Relaxed point defects in Zr4GaC2 (Cmcm)

Each is one defect in a periodic cell, named by the atoms that it adds and removes. Nearby atoms may have rearranged, and its site needn't be the most stable one. Unless it was free, the lattice is the bulk crystal's, which may come from another functional.

One interstitial He atom (C20Ga10HeZr40), relaxed in r2SCAN with the lattice free:
71
Lattice="8.5617 -5.6843 0 17.1234 0 0 0 0 11.8929" pbc="T T T"
C 5.136 -1.543 0.694
C 8.583 -1.532 0.715
C 11.969 -1.532 0.715
C 15.416 -1.543 0.694
C 18.838 -1.548 0.699
Zr 6.864 -2.961 1.242
Zr 10.276 -3.03 1.185
Zr 13.688 -2.961 1.242
Zr 17.124 -2.978 1.251
Zr 20.551 -2.978 1.251
Ga 8.563 -4.442 2.953
Ga 11.989 -4.442 2.953
Ga 15.357 -4.377 2.953
Ga 18.838 -4.45 2.953
Ga 22.318 -4.377 2.953
He 10.276 -1.831 2.953
Zr 1.714 -0.874 2.953
Zr 5.145 -0.871 2.953
Zr 15.407 -0.871 2.953
Zr 8.444 -0.786 2.953
Zr 12.108 -0.786 2.953
Zr 6.864 -2.961 4.665
Zr 10.276 -3.03 4.721
Zr 13.688 -2.961 4.665
Zr 17.124 -2.978 4.655
Zr 20.551 -2.978 4.655
C 5.136 -1.543 5.212
C 8.583 -1.532 5.191
C 11.969 -1.532 5.191
C 15.416 -1.543 5.212
C 18.838 -1.548 5.208
Zr 8.561 -5.677 5.925
Zr 11.991 -5.677 5.925
Zr 15.408 -5.671 5.929
Zr 18.838 -5.671 5.928
Zr 22.267 -5.671 5.929
C 6.854 -4.131 6.645
C 13.698 -4.131 6.645
C 17.122 -4.125 6.642
C 20.553 -4.125 6.642
C 10.276 -4.139 6.66
Zr 5.142 -2.693 7.194
Zr 8.558 -2.695 7.202
Zr 11.994 -2.695 7.202
Zr 15.41 -2.693 7.194
Zr 18.838 -2.7 7.189
Zr 10.276 -4.807 8.9
Zr 13.699 -4.806 8.9
Zr 17.124 -4.799 8.9
Zr 20.551 -4.799 8.9
Zr 23.976 -4.806 8.9
Ga 3.425 -1.253 8.9
Ga 17.127 -1.253 8.9
Ga 6.853 -1.242 8.9
Ga 10.276 -1.242 8.9
Ga 13.699 -1.242 8.9
Zr 5.142 -2.693 10.606
Zr 8.558 -2.695 10.598
Zr 11.994 -2.695 10.598
Zr 15.41 -2.693 10.606
Zr 18.838 -2.7 10.611
C 10.276 -4.14 11.139
C 6.854 -4.131 11.155
C 13.698 -4.131 11.155
C 17.122 -4.125 11.157
C 20.553 -4.125 11.157
Zr 8.561 -5.677 11.874
Zr 11.991 -5.677 11.874
Zr 15.408 -5.672 11.87
Zr 18.838 -5.672 11.872
Zr 22.267 -5.672 11.87

One interstitial F atom (C20FGa10Zr40), relaxed in r2SCAN with the lattice free:
71
Lattice="8.5699 -5.6847 0 17.1397 0 0 0 0 11.9295" pbc="T T T"
Zr 3.43 -0.011 0.043
Zr 6.862 -0.004 0.002
Zr 17.137 -0.004 0.002
C 5.151 -1.558 0.711
C 18.849 -1.558 0.711
C 8.575 -1.542 0.717
C 12 -1.536 0.747
C 15.424 -1.542 0.717
Zr 6.866 -2.981 1.263
Zr 10.279 -2.973 1.281
Zr 13.721 -2.973 1.281
Zr 17.133 -2.981 1.263
Zr 20.57 -2.985 1.259
Ga 8.577 -4.434 2.975
Ga 12 -4.439 2.975
Ga 15.423 -4.434 2.975
Ga 18.846 -4.414 2.975
Ga 22.293 -4.414 2.975
Zr 1.714 -0.888 2.975
Zr 5.146 -0.888 2.975
Zr 8.568 -0.866 2.975
Zr 15.431 -0.866 2.975
Zr 12 -0.842 2.975
Zr 6.866 -2.981 4.687
Zr 10.279 -2.973 4.669
Zr 13.721 -2.973 4.669
Zr 17.133 -2.981 4.687
Zr 20.57 -2.985 4.691
C 5.151 -1.558 5.239
C 18.849 -1.558 5.239
C 8.575 -1.542 5.233
C 12 -1.536 5.203
C 15.424 -1.542 5.233
Zr 3.43 -0.011 5.907
Zr 6.862 -0.004 5.948
Zr 17.137 -0.004 5.948
Zr 10.28 0 5.961
Zr 13.72 0 5.961
C 10.304 -4.157 6.665
C 13.696 -4.157 6.665
C 6.858 -4.136 6.669
C 17.141 -4.136 6.669
C 20.57 -4.131 6.676
Zr 5.15 -2.704 7.225
Zr 8.592 -2.721 7.219
Zr 15.407 -2.721 7.219
Zr 18.85 -2.704 7.225
Zr 12 -2.644 7.154
Zr 10.184 -4.897 8.94
Zr 13.815 -4.897 8.94
Zr 17.131 -4.794 8.94
Zr 20.57 -4.808 8.94
Zr 24.008 -4.794 8.94
F 12 -3.825 8.94
Ga 3.43 -1.281 8.94
Ga 6.923 -1.318 8.94
Ga 17.076 -1.318 8.94
Ga 10.246 -1.217 8.94
Ga 13.753 -1.217 8.94
Zr 5.15 -2.704 10.655
Zr 8.592 -2.721 10.66
Zr 15.407 -2.721 10.66
Zr 18.85 -2.704 10.655
Zr 12 -2.644 10.725
C 10.304 -4.157 11.215
C 13.696 -4.157 11.215
C 6.858 -4.136 11.21
C 17.141 -4.136 11.21
C 20.57 -4.131 11.203
Zr 10.28 0 11.918
Zr 13.72 0 11.918

One interstitial N atom (C20Ga10NZr40), relaxed in r2SCAN with the lattice free:
71
Lattice="8.5765 -5.6782 0 17.153 0 0 0 0 11.9554" pbc="T T T"
Zr 6.869 -0.004 0.007
Zr 17.149 -0.004 0.007
Zr 3.433 -0.034 0.084
C 5.151 -1.551 0.716
C 18.868 -1.551 0.716
C 8.585 -1.541 0.717
C 12.009 -1.528 0.742
C 15.433 -1.541 0.717
Zr 6.866 -2.974 1.266
Zr 10.286 -2.962 1.283
Zr 13.732 -2.962 1.283
Zr 17.152 -2.974 1.266
Zr 20.586 -2.993 1.264
Ga 8.581 -4.421 2.981
Ga 12.009 -4.429 2.981
Ga 15.437 -4.421 2.981
Ga 18.857 -4.408 2.981
Ga 22.314 -4.408 2.981
Zr 1.715 -0.886 2.981
Zr 5.15 -0.886 2.981
Zr 8.57 -0.864 2.981
Zr 15.448 -0.864 2.981
Zr 12.009 -0.838 2.981
Zr 6.866 -2.974 4.697
Zr 10.286 -2.962 4.68
Zr 13.732 -2.962 4.68
Zr 17.152 -2.974 4.697
Zr 20.586 -2.993 4.699
C 5.151 -1.551 5.246
C 18.868 -1.551 5.246
C 8.585 -1.541 5.246
C 12.009 -1.528 5.22
C 15.433 -1.541 5.246
Zr 3.433 -0.034 5.878
Zr 6.869 -0.004 5.955
Zr 10.298 -0.004 5.976
Zr 13.72 -0.004 5.976
Zr 17.149 -0.004 5.955
C 10.283 -4.142 6.64
C 13.735 -4.142 6.64
C 6.867 -4.135 6.684
C 17.152 -4.135 6.684
C 20.586 -4.135 6.69
Zr 5.155 -2.701 7.233
Zr 8.576 -2.705 7.231
Zr 12.009 -2.724 7.228
Zr 15.442 -2.705 7.231
Zr 18.863 -2.701 7.233
Zr 10.291 -4.836 8.959
Zr 13.727 -4.836 8.959
Zr 17.154 -4.796 8.959
Zr 20.586 -4.799 8.959
Zr 24.017 -4.796 8.959
N 12.009 -3.829 8.959
Ga 3.433 -1.335 8.959
Ga 6.897 -1.292 8.959
Ga 17.121 -1.292 8.959
Ga 10.249 -1.212 8.959
Ga 13.769 -1.212 8.959
Zr 5.155 -2.701 10.685
Zr 8.576 -2.705 10.687
Zr 12.009 -2.724 10.69
Zr 15.442 -2.705 10.687
Zr 18.863 -2.701 10.685
C 6.867 -4.135 11.234
C 17.152 -4.135 11.234
C 20.586 -4.135 11.228
C 10.283 -4.142 11.278
C 13.735 -4.142 11.278
Zr 10.298 -0.004 11.942
Zr 13.72 -0.004 11.942

One interstitial Cl atom (C20ClGa10Zr40), relaxed in r2SCAN with the lattice free:
71
Lattice="8.5651 -5.6806 0.0446 17.1303 0 0 0 -0.0932 12.0244" pbc="T T T"
Zr 11.983 -5.661 0.108
C 8.565 -1.557 0.733
C 11.983 -1.553 0.717
C 15.401 -1.557 0.733
C 5.144 -1.572 0.752
C 18.822 -1.572 0.752
Zr 6.877 -2.995 1.314
Zr 10.275 -2.98 1.27
Zr 13.691 -2.98 1.27
Zr 17.089 -2.995 1.314
Zr 20.548 -3.002 1.289
Ga 11.983 -4.413 2.947
Ga 8.556 -4.427 3.032
Ga 15.411 -4.427 3.032
Ga 18.827 -4.419 3.025
Ga 22.27 -4.419 3.025
Zr 1.686 -0.9 2.967
Zr 5.15 -0.9 2.967
Zr 8.56 -0.877 3.004
Zr 11.983 -0.861 2.997
Zr 15.406 -0.877 3.004
Zr 20.548 -2.995 4.727
Zr 10.267 -2.946 4.713
Zr 13.7 -2.946 4.713
Zr 6.839 -2.98 4.759
Zr 17.127 -2.98 4.759
C 5.136 -1.547 5.247
C 18.83 -1.547 5.247
C 8.557 -1.543 5.293
C 11.983 -1.526 5.277
C 15.409 -1.543 5.293
Zr 11.983 -5.544 5.554
Zr 8.535 -5.675 5.98
Zr 15.431 -5.675 5.98
Zr 18.838 -5.675 6.057
Zr 22.258 -5.675 6.057
C 10.262 -4.108 6.69
C 13.704 -4.108 6.69
C 6.843 -4.135 6.76
C 17.124 -4.135 6.76
C 20.548 -4.093 6.779
Zr 5.127 -2.683 7.32
Zr 8.577 -2.723 7.299
Zr 11.983 -2.709 7.271
Zr 15.389 -2.723 7.299
Zr 18.84 -2.683 7.32
Cl 3.418 -0.705 7.721
Zr 10.266 -4.898 9.036
Zr 13.7 -4.898 9.036
Zr 17.109 -4.865 9.018
Zr 23.988 -4.865 9.018
Zr 20.548 -4.834 9.056
Ga 6.862 -1.347 9.095
Ga 10.284 -1.305 9.061
Ga 13.682 -1.305 9.061
Ga 17.104 -1.347 9.095
Ga 3.418 -1.477 9.782
Zr 11.983 -2.812 10.739
Zr 5.234 -2.896 10.839
Zr 18.732 -2.896 10.839
Zr 8.575 -2.812 10.758
Zr 15.392 -2.812 10.758
C 6.901 -4.284 11.347
C 17.065 -4.284 11.347
C 10.273 -4.234 11.316
C 13.693 -4.234 11.316
C 20.548 -4.282 11.365
Zr 6.841 -0.117 12.017
Zr 10.264 -0.125 12.019
Zr 13.702 -0.125 12.019
Zr 17.125 -0.117 12.017

One interstitial B atom (BC20Ga10Zr40), relaxed in r2SCAN with the lattice free:
71
Lattice="8.5531 -5.7192 0 17.1062 0 0 0 0 11.8819" pbc="T T T"
Zr 8.551 -5.717 0.008
Zr 11.98 -5.717 0.008
C 5.15 -1.571 0.723
C 15.381 -1.571 0.723
C 18.818 -1.587 0.724
C 8.569 -1.542 0.713
C 11.962 -1.542 0.713
Zr 6.874 -2.995 1.262
Zr 10.265 -2.998 1.278
Zr 13.656 -2.995 1.262
Zr 17.098 -2.994 1.273
Zr 20.539 -2.994 1.273
Ga 8.555 -4.48 2.967
Ga 11.975 -4.48 2.967
Ga 15.373 -4.456 2.967
Ga 18.818 -4.457 2.967
Ga 22.263 -4.456 2.967
Zr 1.712 -0.886 2.967
Zr 5.141 -0.882 2.967
Zr 8.557 -0.86 2.967
Zr 11.974 -0.86 2.967
Zr 15.39 -0.882 2.967
Zr 6.874 -2.995 4.673
Zr 10.265 -2.998 4.656
Zr 13.656 -2.995 4.673
Zr 17.098 -2.994 4.661
Zr 20.539 -2.994 4.661
C 5.15 -1.571 5.211
C 15.381 -1.571 5.211
C 18.818 -1.587 5.21
C 8.569 -1.542 5.221
C 11.962 -1.542 5.221
Zr 8.551 -5.717 5.926
Zr 11.98 -5.717 5.926
Zr 18.818 -5.711 5.944
Zr 6.855 -0.01 5.943
Zr 13.676 -0.01 5.943
C 6.854 -4.192 6.65
C 10.265 -4.243 6.586
C 13.677 -4.192 6.65
C 17.097 -4.133 6.638
C 20.54 -4.133 6.638
Zr 5.176 -2.733 7.183
Zr 8.59 -2.737 7.22
Zr 11.941 -2.737 7.22
Zr 15.355 -2.733 7.183
Zr 18.818 -2.708 7.195
Zr 10.265 -5.09 8.908
Zr 13.698 -4.874 8.908
Zr 23.939 -4.874 8.908
Zr 17.045 -4.742 8.908
Zr 20.592 -4.742 8.908
B 10.265 -2.915 8.908
Ga 3.516 -1.356 8.908
Ga 17.014 -1.356 8.908
Ga 6.868 -1.244 8.908
Ga 13.663 -1.244 8.908
Ga 10.265 -0.963 8.908
Zr 5.176 -2.733 10.634
Zr 8.59 -2.737 10.596
Zr 11.941 -2.737 10.596
Zr 15.355 -2.733 10.634
Zr 18.818 -2.708 10.621
C 6.854 -4.192 11.166
C 10.265 -4.243 11.23
C 13.677 -4.192 11.166
C 17.097 -4.133 11.178
C 20.54 -4.133 11.178
Zr 18.818 -5.711 11.873
Zr 6.855 -0.01 11.873
Zr 13.676 -0.01 11.873

One interstitial H atom (C20Ga10HZr40), relaxed in r2SCAN with the lattice free:
71
Lattice="8.5559 -5.6802 0 17.1118 0 0 0 0 11.8978" pbc="T T T"
Zr 3.424 -0.01 0.005
C 5.137 -1.551 0.709
C 18.823 -1.551 0.709
C 8.56 -1.547 0.709
C 11.98 -1.538 0.721
C 15.4 -1.547 0.709
Zr 6.849 -2.981 1.26
Zr 10.271 -2.977 1.261
Zr 13.689 -2.977 1.261
Zr 17.111 -2.981 1.26
Zr 20.536 -2.981 1.258
Ga 8.563 -4.427 2.967
Ga 11.98 -4.43 2.967
Ga 15.398 -4.427 2.967
Ga 18.823 -4.424 2.967
Ga 22.25 -4.424 2.967
Zr 1.712 -0.878 2.967
Zr 5.137 -0.878 2.967
Zr 8.556 -0.873 2.967
Zr 11.98 -0.868 2.967
Zr 15.404 -0.873 2.967
Zr 6.849 -2.981 4.673
Zr 10.271 -2.977 4.673
Zr 13.689 -2.977 4.673
Zr 17.111 -2.981 4.674
Zr 20.536 -2.981 4.675
C 5.137 -1.551 5.225
C 18.823 -1.551 5.225
C 8.56 -1.547 5.225
C 11.98 -1.538 5.213
C 15.4 -1.547 5.225
Zr 3.424 -0.01 5.929
Zr 6.847 -0.005 5.943
Zr 10.269 -0.005 5.944
Zr 13.691 -0.005 5.944
Zr 17.113 -0.005 5.943
C 6.847 -4.134 6.656
C 10.277 -4.14 6.662
C 13.684 -4.14 6.662
C 17.113 -4.134 6.656
C 20.536 -4.133 6.659
Zr 5.137 -2.703 7.211
Zr 8.564 -2.712 7.207
Zr 11.98 -2.69 7.2
Zr 15.397 -2.712 7.207
Zr 18.823 -2.703 7.211
Zr 10.244 -4.841 8.916
Zr 13.717 -4.841 8.916
Zr 17.111 -4.803 8.916
Zr 20.536 -4.807 8.916
Zr 23.961 -4.803 8.916
H 11.98 -3.823 8.916
Ga 3.424 -1.262 8.916
Ga 6.873 -1.274 8.916
Ga 17.088 -1.274 8.916
Ga 10.258 -1.238 8.916
Ga 13.703 -1.238 8.916
Zr 5.137 -2.703 10.621
Zr 8.564 -2.712 10.624
Zr 11.98 -2.69 10.632
Zr 15.397 -2.712 10.624
Zr 18.823 -2.703 10.621
C 6.847 -4.134 11.176
C 10.277 -4.14 11.169
C 13.684 -4.14 11.169
C 17.113 -4.134 11.176
C 20.536 -4.133 11.172
Zr 6.847 -0.005 11.889
Zr 10.269 -0.005 11.888
Zr 13.691 -0.005 11.888
Zr 17.113 -0.005 11.889

One interstitial O atom (C20Ga10OZr40), relaxed in r2SCAN with the lattice free:
71
Lattice="8.5687 -5.682 0 17.1374 0 0 0 0 11.9413" pbc="T T T"
Zr 6.861 -0.005 0.002
Zr 17.135 -0.005 0.002
Zr 3.429 -0.027 0.071
C 5.149 -1.556 0.713
C 18.848 -1.556 0.713
C 8.576 -1.542 0.715
C 11.998 -1.533 0.742
C 15.42 -1.542 0.715
Zr 6.863 -2.978 1.264
Zr 10.278 -2.967 1.281
Zr 13.719 -2.967 1.281
Zr 17.133 -2.978 1.264
Zr 20.567 -2.993 1.262
Ga 8.575 -4.428 2.978
Ga 11.998 -4.436 2.978
Ga 15.421 -4.428 2.978
Ga 18.839 -4.411 2.978
Ga 22.295 -4.411 2.978
Zr 1.712 -0.889 2.978
Zr 5.147 -0.889 2.978
Zr 8.564 -0.865 2.978
Zr 15.432 -0.865 2.978
Zr 11.998 -0.837 2.978
Zr 6.863 -2.978 4.692
Zr 10.278 -2.967 4.675
Zr 13.719 -2.967 4.675
Zr 17.133 -2.978 4.692
Zr 20.567 -2.993 4.694
C 5.149 -1.556 5.243
C 18.848 -1.556 5.243
C 8.576 -1.542 5.241
C 11.998 -1.533 5.213
C 15.42 -1.542 5.241
Zr 3.429 -0.027 5.884
Zr 6.861 -0.005 5.953
Zr 10.284 -0.004 5.969
Zr 13.713 -0.004 5.969
Zr 17.135 -0.005 5.953
C 10.292 -4.151 6.649
C 13.704 -4.151 6.649
C 6.861 -4.138 6.677
C 17.135 -4.138 6.677
C 20.567 -4.136 6.683
Zr 5.15 -2.705 7.228
Zr 8.577 -2.712 7.227
Zr 11.998 -2.699 7.201
Zr 15.419 -2.712 7.227
Zr 18.846 -2.705 7.228
Zr 10.274 -4.85 8.948
Zr 13.722 -4.85 8.948
Zr 17.133 -4.797 8.948
Zr 20.567 -4.806 8.948
Zr 24.001 -4.797 8.948
O 11.998 -3.797 8.948
Ga 3.429 -1.314 8.948
Ga 6.894 -1.294 8.948
Ga 17.102 -1.294 8.948
Ga 10.235 -1.209 8.948
Ga 13.761 -1.209 8.948
Zr 5.15 -2.705 10.669
Zr 8.577 -2.712 10.67
Zr 11.998 -2.699 10.696
Zr 15.419 -2.712 10.67
Zr 18.846 -2.705 10.669
C 10.292 -4.151 11.248
C 13.704 -4.151 11.248
C 6.861 -4.138 11.22
C 17.135 -4.138 11.22
C 20.567 -4.136 11.214
Zr 10.284 -0.004 11.927
Zr 13.713 -0.004 11.927

One interstitial Ag atom (AgC20Ga10Zr40), relaxed in r2SCAN with the lattice free:
71
Lattice="-8.5785 -5.7057 0.0147 17.1576 -0.0008 -0.0325 -0.0227 0.003 12.014" pbc="T T T"
Zr 5.24 -5.681 0.049
Zr 3.438 -0.059 0.019
Zr 6.837 -0.003 0.026
Zr 1.447 -5.572 0.52
C 5.151 -1.569 0.73
C 12.01 -1.571 0.72
C -1.715 -1.535 0.733
C 1.72 -1.542 0.737
C 8.552 -1.561 0.754
Zr -3.427 -2.977 1.288
Zr 3.429 -2.995 1.306
Zr 6.872 -2.992 1.277
Zr 10.312 -2.991 1.258
Zr -0.016 -2.931 1.326
Ga 5.154 -4.453 2.999
Ga -5.135 -4.432 3.014
Ga -1.718 -4.428 3.016
Ga 8.583 -4.427 2.986
Zr 5.159 -0.861 2.992
Zr 12.007 -0.882 2.995
Zr 15.447 -0.868 2.994
Zr 1.71 -0.847 3.007
Ga 1.692 -4.43 3.092
Zr 8.542 -0.898 3.061
Zr -3.425 -2.981 4.738
Zr 6.857 -2.988 4.698
Zr 10.303 -3.001 4.708
Zr 3.43 -2.95 4.688
Zr -0.013 -2.97 4.753
C 5.154 -1.526 5.236
C -1.725 -1.55 5.295
C 8.586 -1.56 5.275
C 12.01 -1.559 5.256
C 1.711 -1.533 5.264
Zr -5.144 -5.696 5.991
Zr -1.699 -5.696 6.01
Zr 1.717 -5.696 5.99
Zr 5.146 -5.692 5.976
Zr -0.006 -0.002 6.002
C 3.442 -4.081 6.616
C -3.415 -4.163 6.736
C 6.854 -4.167 6.687
C 10.301 -4.18 6.682
C -0.006 -4.137 6.75
Zr 8.555 -2.764 7.222
Zr 12.032 -2.751 7.236
Zr 5.188 -2.654 7.216
Zr -1.722 -2.715 7.306
Zr 1.696 -2.678 7.251
Ga 10.211 -1.317 8.669
Zr 3.542 -4.605 8.764
Zr -6.871 -4.854 8.995
Zr -3.408 -4.883 8.991
Zr 0.021 -4.818 9.032
Zr 6.859 -4.803 8.982
Ga -0.007 -1.278 9.029
Ga 3.426 -1.312 9.003
Ga 6.907 -1.287 8.979
Ga 13.702 -1.232 8.997
Ag 11.396 -0.486 10.579
Zr 12.06 -2.959 10.697
Zr 5.157 -2.702 10.743
Zr 8.602 -2.689 10.726
Zr 1.705 -2.75 10.777
Zr -1.722 -2.723 10.756
C -3.397 -4.224 11.317
C 10.275 -4.182 11.269
C 3.463 -4.081 11.319
C 6.879 -4.135 11.278
C -0.043 -4.15 11.364
Zr -8.582 -5.698 12.017
